Relaxed crystal structures

CaHF (F-43m), relaxed in r2SCAN+rVV10:
{"group": "F-43m", "cell": {"a": 5.405}, "sites": [["Ca", "4a", 0, 0, 0], ["H", "4c", 0.25, 0.25, 0.25], ["F", "4d", 0.75, 0.75, 0.75]]}

RbCaHF2 (P4/mmm), relaxed in r2SCAN+rVV10:
{"group": "P4/mmm", "cell": {"a": 4.442, "c": 4.42}, "sites": [["Ca", "1a", 0, 0, 0], ["Rb", "1d", 0.5, 0.5, 0.5], ["H", "1b", 0, 0, 0.5], ["F", "2f", 0, 0.5, 0]]}

CaHF (P42/mmc), relaxed in r2SCAN+rVV10:
{"group": "P4_2/mmc", "cell": {"a": 3.82, "c": 5.404}, "sites": [["Ca", "2c", 0, 0.5, 0], ["H", "2e", 0, 0, 0.25], ["F", "2f", 0.5, 0.5, 0.25]]}

CaHCl (P63/mmc), relaxed in r2SCAN+rVV10:
{"group": "P6_3/mmc", "cell": {"a": 3.807, "c": 8.012}, "sites": [["Ca", "2c", "1/3", "2/3", 0.25], ["H", "2d", "1/3", "2/3", 0.75], ["Cl", "2a", 0, 0, 0]]}

RbCaH2F (P4/mmm), relaxed in r2SCAN+rVV10:
{"group": "P4/mmm", "cell": {"a": 4.461, "c": 4.449}, "sites": [["Ca", "1a", 0, 0, 0], ["Rb", "1d", 0.5, 0.5, 0.5], ["F", "1b", 0, 0, 0.5], ["H", "2f", 0, 0.5, 0]]}

CaHF (Pnma), relaxed in r2SCAN+rVV10:
{"group": "Pnma", "cell": {"a": 6.005, "b": 3.6, "c": 6.889}, "sites": [["Ca", "4c", 0.2444, 0.25, 0.109], ["F", "4c", 0.3585, 0.25, 0.425], ["H", "4c", 0.9767, 0.25, 0.6648]]}

CaHF (P-62m), relaxed in r2SCAN:
{"group": "P-62m", "cell": {"a": 6.026, "c": 3.541}, "sites": [["Ca", "1b", 0, 0, 0.5], ["Ca", "2c", "1/3", "2/3", 0], ["F", "3f", 0.2579, 0, 0], ["H", "3g", 0.5884, 0, 0.5]]}
